Relaxed structures from a DFT study of SiBr2Cl adsorbed on Si-terminated C49-TiSi2(021) (axes a < c < b)

They can include metastable forms and reference structures, such as a clean host or a free molecule. Learned potentials proposed many of the starting structures, and made any amorphous part.

A slab (Br2ClSi61Ti30), relaxed in rev-vdW-DF2 with the first 50 atoms held:
94
Lattice="11.7086 0 0 -1.6479 11.592 0 0 0 25" pbc="T T F"
Si 1.822 2.099 6
Si 10.859 4.418 6
Si 8.188 6.736 6
Si 5.517 9.055 6
Si 2.845 11.373 6
Si 8.806 2.053 6.371
Si 6.135 4.371 6.371
Si 3.464 6.689 6.371
Si 0.793 9.008 6.371
Si 9.83 11.326 6.371
Ti 7.108 0.096 7.026
Ti 4.437 2.414 7.026
Ti 1.766 4.732 7.026
Ti -0.906 7.051 7.026
Ti 8.132 9.369 7.026
Ti 11.299 2.226 7.299
Ti 8.627 4.544 7.299
Ti 5.956 6.863 7.299
Ti 3.285 9.181 7.299
Ti 0.614 11.499 7.299
Si 9.6 0.269 7.954
Si 6.929 2.587 7.954
Si 4.258 4.906 7.954
Si 1.586 7.224 7.954
Si -1.085 9.543 7.954
Si 4.876 0.222 8.325
Si 2.205 2.541 8.325
Si -0.466 4.859 8.325
Si 8.571 7.177 8.325
Si 5.9 9.496 8.325
Si 0.732 0.844 9.162
Si 9.77 3.162 9.162
Si 7.098 5.481 9.162
Si 4.427 7.799 9.162
Si 1.756 10.117 9.162
Si 7.717 0.797 9.533
Si 5.045 3.115 9.533
Si 2.374 5.434 9.533
Si -0.297 7.752 9.533
Si 8.74 10.07 9.533
Ti 3.347 1.158 10.188
Ti 0.676 3.477 10.188
Ti 9.713 5.795 10.188
Ti 7.042 8.114 10.188
Ti 4.371 10.432 10.188
Ti 10.209 0.97 10.46
Ti 7.538 3.289 10.46
Ti 4.866 5.607 10.46
Ti 2.195 7.926 10.46
Ti -0.476 10.244 10.46
Si 5.844 1.336 11.131
Si 3.177 3.657 11.132
Si 9.539 8.297 11.132
Si 6.866 10.611 11.131
Si 0.504 5.977 11.158
Si 1.147 1.316 11.506
Si 10.153 3.603 11.483
Si 7.507 5.957 11.506
Si 4.84 8.278 11.512
Si 2.172 10.594 11.512
Si 8.699 1.929 12.326
Si 6.031 4.261 12.32
Si 3.372 6.581 12.319
Si 0.699 8.902 12.319
Si 9.736 11.207 12.32
Si 3.936 1.819 12.796
Si 7.613 8.789 12.796
Si 4.949 11.098 12.803
Si 1.282 4.13 12.858
Si 10.275 6.487 12.858
Ti 11.248 2.14 13.307
Ti 8.549 4.482 13.307
Ti 5.914 6.806 13.329
Ti 3.24 9.129 13.341
Ti 0.564 11.45 13.329
Ti 6.461 2.046 13.611
Ti 3.788 4.363 13.619
Ti 1.141 6.711 13.616
Ti 10.152 9.001 13.619
Ti 7.482 11.322 13.611
Si -0.658 4.638 14.233
Si 4.801 0.125 14.364
Si 2.158 2.401 14.365
Si 8.439 7.111 14.365
Si 5.814 9.408 14.364
Si 8.898 2.158 14.64
Si 6.219 4.461 14.636
Si 3.575 6.783 14.628
Si 0.87 9.131 14.628
Si 9.907 11.422 14.636
Si -0.442 4.887 16.555
Cl 0.877 6.407 17.082
Br 0.3 3.013 17.533
Br 9.307 5.358 17.533

A slab (Br2ClSi61Ti30), relaxed in rev-vdW-DF2 with the first 50 atoms held:
94
Lattice="11.7086 0 0 -1.6479 11.592 0 0 0 25" pbc="T T F"
Si 1.822 2.099 6
Si 10.859 4.418 6
Si 8.188 6.736 6
Si 5.517 9.055 6
Si 2.845 11.373 6
Si 8.806 2.053 6.371
Si 6.135 4.371 6.371
Si 3.464 6.689 6.371
Si 0.793 9.008 6.371
Si 9.83 11.326 6.371
Ti 7.108 0.096 7.026
Ti 4.437 2.414 7.026
Ti 1.766 4.732 7.026
Ti -0.906 7.051 7.026
Ti 8.132 9.369 7.026
Ti 11.299 2.226 7.299
Ti 8.627 4.544 7.299
Ti 5.956 6.863 7.299
Ti 3.285 9.181 7.299
Ti 0.614 11.499 7.299
Si 9.6 0.269 7.954
Si 6.929 2.587 7.954
Si 4.258 4.906 7.954
Si 1.586 7.224 7.954
Si -1.085 9.543 7.954
Si 4.876 0.222 8.325
Si 2.205 2.541 8.325
Si -0.466 4.859 8.325
Si 8.571 7.177 8.325
Si 5.9 9.496 8.325
Si 0.732 0.844 9.162
Si 9.77 3.162 9.162
Si 7.098 5.481 9.162
Si 4.427 7.799 9.162
Si 1.756 10.117 9.162
Si 7.717 0.797 9.533
Si 5.045 3.115 9.533
Si 2.374 5.434 9.533
Si -0.297 7.752 9.533
Si 8.74 10.07 9.533
Ti 3.347 1.158 10.188
Ti 0.676 3.477 10.188
Ti 9.713 5.795 10.188
Ti 7.042 8.114 10.188
Ti 4.371 10.432 10.188
Ti 10.209 0.97 10.46
Ti 7.538 3.289 10.46
Ti 4.866 5.607 10.46
Ti 2.195 7.926 10.46
Ti -0.476 10.244 10.46
Si 5.844 1.341 11.132
Si 3.171 3.656 11.131
Si 0.502 5.973 11.131
Si 9.543 8.293 11.132
Si 6.87 10.614 11.158
Si 1.145 1.323 11.512
Si 10.186 3.639 11.512
Si 7.513 5.952 11.506
Si 4.81 8.24 11.483
Si 2.165 10.594 11.506
Si 8.712 1.946 12.318
Si 6.041 4.252 12.32
Si 3.357 6.566 12.326
Si 0.688 8.898 12.32
Si 9.738 11.218 12.318
Si 3.918 1.835 12.796
Si 1.254 4.143 12.803
Si 10.302 6.456 12.796
Si 7.648 8.767 12.859
Si 4.932 11.124 12.859
Ti 11.253 2.174 13.341
Ti 8.578 4.495 13.329
Ti 5.906 6.777 13.307
Ti 3.207 9.119 13.307
Ti 0.572 11.443 13.329
Ti 6.458 2.046 13.619
Ti 3.787 4.367 13.612
Ti 1.119 6.683 13.612
Ti 10.154 9 13.619
Ti 7.508 11.348 13.616
Si 5.708 9.274 14.234
Si 4.744 0.157 14.365
Si 2.12 2.453 14.364
Si -0.541 4.761 14.364
Si 8.525 7.038 14.365
Si 8.883 2.176 14.628
Si 6.213 4.467 14.636
Si 3.556 6.795 14.64
Si 0.877 9.098 14.636
Si 9.942 11.42 14.628
Si 5.927 9.525 16.555
Cl 7.251 11.044 17.078
Br 6.668 7.652 17.535
Br 3.97 10.004 17.535

A slab (Br2ClSi61Ti30), relaxed in rev-vdW-DF2 with the first 50 atoms held:
94
Lattice="11.7086 0 0 -1.6479 11.592 0 0 0 25" pbc="T T F"
Si 1.822 2.099 6
Si 10.859 4.418 6
Si 8.188 6.736 6
Si 5.517 9.055 6
Si 2.845 11.373 6
Si 8.806 2.053 6.371
Si 6.135 4.371 6.371
Si 3.464 6.689 6.371
Si 0.793 9.008 6.371
Si 9.83 11.326 6.371
Ti 7.108 0.096 7.026
Ti 4.437 2.414 7.026
Ti 1.766 4.732 7.026
Ti -0.906 7.051 7.026
Ti 8.132 9.369 7.026
Ti 11.299 2.226 7.299
Ti 8.627 4.544 7.299
Ti 5.956 6.863 7.299
Ti 3.285 9.181 7.299
Ti 0.614 11.499 7.299
Si 9.6 0.269 7.954
Si 6.929 2.587 7.954
Si 4.258 4.906 7.954
Si 1.586 7.224 7.954
Si -1.085 9.543 7.954
Si 4.876 0.222 8.325
Si 2.205 2.541 8.325
Si -0.466 4.859 8.325
Si 8.571 7.177 8.325
Si 5.9 9.496 8.325
Si 0.732 0.844 9.162
Si 9.77 3.162 9.162
Si 7.098 5.481 9.162
Si 4.427 7.799 9.162
Si 1.756 10.117 9.162
Si 7.717 0.797 9.533
Si 5.045 3.115 9.533
Si 2.374 5.434 9.533
Si -0.297 7.752 9.533
Si 8.74 10.07 9.533
Ti 3.347 1.158 10.188
Ti 0.676 3.477 10.188
Ti 9.713 5.795 10.188
Ti 7.042 8.114 10.188
Ti 4.371 10.432 10.188
Ti 10.209 0.97 10.46
Ti 7.538 3.289 10.46
Ti 4.866 5.607 10.46
Ti 2.195 7.926 10.46
Ti -0.476 10.244 10.46
Si 5.843 1.337 11.131
Si 3.173 3.654 11.131
Si 0.505 5.976 11.132
Si 6.868 10.615 11.132
Si 9.541 8.295 11.162
Si 1.148 1.319 11.512
Si 10.184 3.634 11.506
Si 7.481 5.922 11.483
Si 4.836 8.276 11.505
Si 2.168 10.596 11.511
Si 8.712 1.933 12.319
Si 6.028 4.247 12.325
Si 3.36 6.579 12.319
Si 0.699 8.898 12.318
Si 9.735 11.218 12.319
Si 3.925 1.825 12.802
Si 1.263 4.138 12.798
Si 4.942 11.107 12.797
Si 10.32 6.449 12.864
Si 7.603 8.807 12.859
Ti 11.248 2.176 13.328
Ti 8.578 4.458 13.306
Ti 5.877 6.8 13.306
Ti 3.243 9.124 13.326
Ti 0.568 11.447 13.341
Ti 6.459 2.048 13.611
Ti 3.79 4.364 13.611
Ti 1.118 6.682 13.618
Ti 10.18 9.03 13.629
Ti 7.481 11.32 13.619
Si 8.374 6.956 14.233
Si 4.79 0.135 14.364
Si 2.131 2.443 14.364
Si -0.512 4.72 14.37
Si 5.769 9.43 14.366
Si 8.883 2.149 14.635
Si 6.228 4.477 14.639
Si 3.55 6.779 14.635
Si 0.912 9.102 14.625
Si 9.907 11.454 14.627
Si 8.539 7.168 16.56
Br 10.008 8.763 17.177
Cl 6.731 7.666 17.434
Br 9.187 5.257 17.532

A slab (Br2ClSi61Ti30), relaxed in rev-vdW-DF2 with the first 50 atoms held:
94
Lattice="11.7086 0 0 -1.6479 11.592 0 0 0 25" pbc="T T F"
Si 1.822 2.099 6
Si 10.859 4.418 6
Si 8.188 6.736 6
Si 5.517 9.055 6
Si 2.845 11.373 6
Si 8.806 2.053 6.371
Si 6.135 4.371 6.371
Si 3.464 6.689 6.371
Si 0.793 9.008 6.371
Si 9.83 11.326 6.371
Ti 7.108 0.096 7.026
Ti 4.437 2.414 7.026
Ti 1.766 4.732 7.026
Ti -0.906 7.051 7.026
Ti 8.132 9.369 7.026
Ti 11.299 2.226 7.299
Ti 8.627 4.544 7.299
Ti 5.956 6.863 7.299
Ti 3.285 9.181 7.299
Ti 0.614 11.499 7.299
Si 9.6 0.269 7.954
Si 6.929 2.587 7.954
Si 4.258 4.906 7.954
Si 1.586 7.224 7.954
Si -1.085 9.543 7.954
Si 4.876 0.222 8.325
Si 2.205 2.541 8.325
Si -0.466 4.859 8.325
Si 8.571 7.177 8.325
Si 5.9 9.496 8.325
Si 0.732 0.844 9.162
Si 9.77 3.162 9.162
Si 7.098 5.481 9.162
Si 4.427 7.799 9.162
Si 1.756 10.117 9.162
Si 7.717 0.797 9.533
Si 5.045 3.115 9.533
Si 2.374 5.434 9.533
Si -0.297 7.752 9.533
Si 8.74 10.07 9.533
Ti 3.347 1.158 10.188
Ti 0.676 3.477 10.188
Ti 9.713 5.795 10.188
Ti 7.042 8.114 10.188
Ti 4.371 10.432 10.188
Ti 10.209 0.97 10.46
Ti 7.538 3.289 10.46
Ti 4.866 5.607 10.46
Ti 2.195 7.926 10.46
Ti -0.476 10.244 10.46
Si 5.841 1.335 11.132
Si 3.171 3.658 11.136
Si 0.502 5.979 11.128
Si 9.543 8.294 11.14
Si 6.869 10.608 11.132
Si 1.149 1.316 11.516
Si 10.164 3.614 11.499
Si 7.51 5.96 11.517
Si 4.844 8.277 11.516
Si 2.168 10.595 11.515
Si 8.703 1.932 12.327
Si 6.033 4.262 12.324
Si 3.376 6.58 12.322
Si 0.7 8.918 12.337
Si 9.736 11.208 12.319
Si 3.927 1.83 12.795
Si 1.25 4.153 12.838
Si 10.296 6.452 12.844
Si 7.613 8.788 12.805
Si 4.956 11.098 12.802
Ti 11.255 2.148 13.336
Ti 8.56 4.484 13.331
Ti 5.901 6.806 13.347
Ti 3.241 9.135 13.328
Ti 0.57 11.443 13.337
Ti 6.456 2.042 13.613
Ti 3.782 4.369 13.619
Ti 1.126 6.741 13.606
Ti 10.176 8.99 13.609
Ti 7.488 11.319 13.614
Si 4.785 0.123 14.334
Si -0.648 4.625 14.332
Si 8.456 7.099 14.345
Si 2.134 2.419 14.35
Si 5.816 9.404 14.363
Si 8.879 2.139 14.644
Si 6.213 4.453 14.639
Si 3.529 6.812 14.64
Si 9.918 11.392 14.639
Si 0.872 9.035 14.774
Si 0.473 6.02 15.978
Br 1.372 9.645 16.937
Cl 1.647 4.861 17.259
Br 10.555 6.775 17.352

A slab (Br2ClSi61Ti30), relaxed in rev-vdW-DF2 with the first 50 atoms held:
94
Lattice="11.7086 0 0 -1.6479 11.592 0 0 0 25" pbc="T T F"
Si 1.822 2.099 6
Si 10.859 4.418 6
Si 8.188 6.736 6
Si 5.517 9.055 6
Si 2.845 11.373 6
Si 8.806 2.053 6.371
Si 6.135 4.371 6.371
Si 3.464 6.689 6.371
Si 0.793 9.008 6.371
Si 9.83 11.326 6.371
Ti 7.108 0.096 7.026
Ti 4.437 2.414 7.026
Ti 1.766 4.732 7.026
Ti -0.906 7.051 7.026
Ti 8.132 9.369 7.026
Ti 11.299 2.226 7.299
Ti 8.627 4.544 7.299
Ti 5.956 6.863 7.299
Ti 3.285 9.181 7.299
Ti 0.614 11.499 7.299
Si 9.6 0.269 7.954
Si 6.929 2.587 7.954
Si 4.258 4.906 7.954
Si 1.586 7.224 7.954
Si -1.085 9.543 7.954
Si 4.876 0.222 8.325
Si 2.205 2.541 8.325
Si -0.466 4.859 8.325
Si 8.571 7.177 8.325
Si 5.9 9.496 8.325
Si 0.732 0.844 9.162
Si 9.77 3.162 9.162
Si 7.098 5.481 9.162
Si 4.427 7.799 9.162
Si 1.756 10.117 9.162
Si 7.717 0.797 9.533
Si 5.045 3.115 9.533
Si 2.374 5.434 9.533
Si -0.297 7.752 9.533
Si 8.74 10.07 9.533
Ti 3.347 1.158 10.188
Ti 0.676 3.477 10.188
Ti 9.713 5.795 10.188
Ti 7.042 8.114 10.188
Ti 4.371 10.432 10.188
Ti 10.209 0.97 10.46
Ti 7.538 3.289 10.46
Ti 4.866 5.607 10.46
Ti 2.195 7.926 10.46
Ti -0.476 10.244 10.46
Si 5.836 1.347 11.129
Si 3.171 3.654 11.136
Si 0.512 5.968 11.129
Si 9.532 8.293 11.138
Si 6.869 10.603 11.138
Si 1.147 1.321 11.516
Si 10.183 3.645 11.517
Si 7.497 5.969 11.536
Si 4.855 8.261 11.537
Si 2.176 10.595 11.518
Si 8.713 1.949 12.328
Si 6.032 4.268 12.316
Si 3.376 6.573 12.316
Si 0.704 8.9 12.328
Si 9.733 11.215 12.322
Si 3.918 1.818 12.819
Si 1.248 4.135 12.818
Si 10.314 6.454 12.772
Si 7.623 8.78 12.839
Si 4.937 11.12 12.768
Ti 11.246 2.163 13.332
Ti 8.578 4.493 13.338
Ti 3.242 9.125 13.339
Ti 0.559 11.439 13.333
Ti 5.917 6.811 13.486
Ti 6.451 2.064 13.611
Ti 3.784 4.364 13.606
Ti 1.138 6.677 13.611
Ti 10.162 8.997 13.617
Ti 7.476 11.325 13.617
Si 8.56 7.04 14.35
Si 5.76 9.464 14.341
Si 4.804 0.114 14.357
Si 2.115 2.436 14.36
Si -0.563 4.773 14.358
Si 8.878 2.148 14.645
Si 0.879 9.091 14.646
Si 9.902 11.41 14.634
Si 6.192 4.421 14.682
Si 3.504 6.747 14.692
Si 6.248 7.134 16.07
Br 6.868 5.137 17.242
Br 4.112 7.39 17.207
Cl 7.316 8.495 17.269
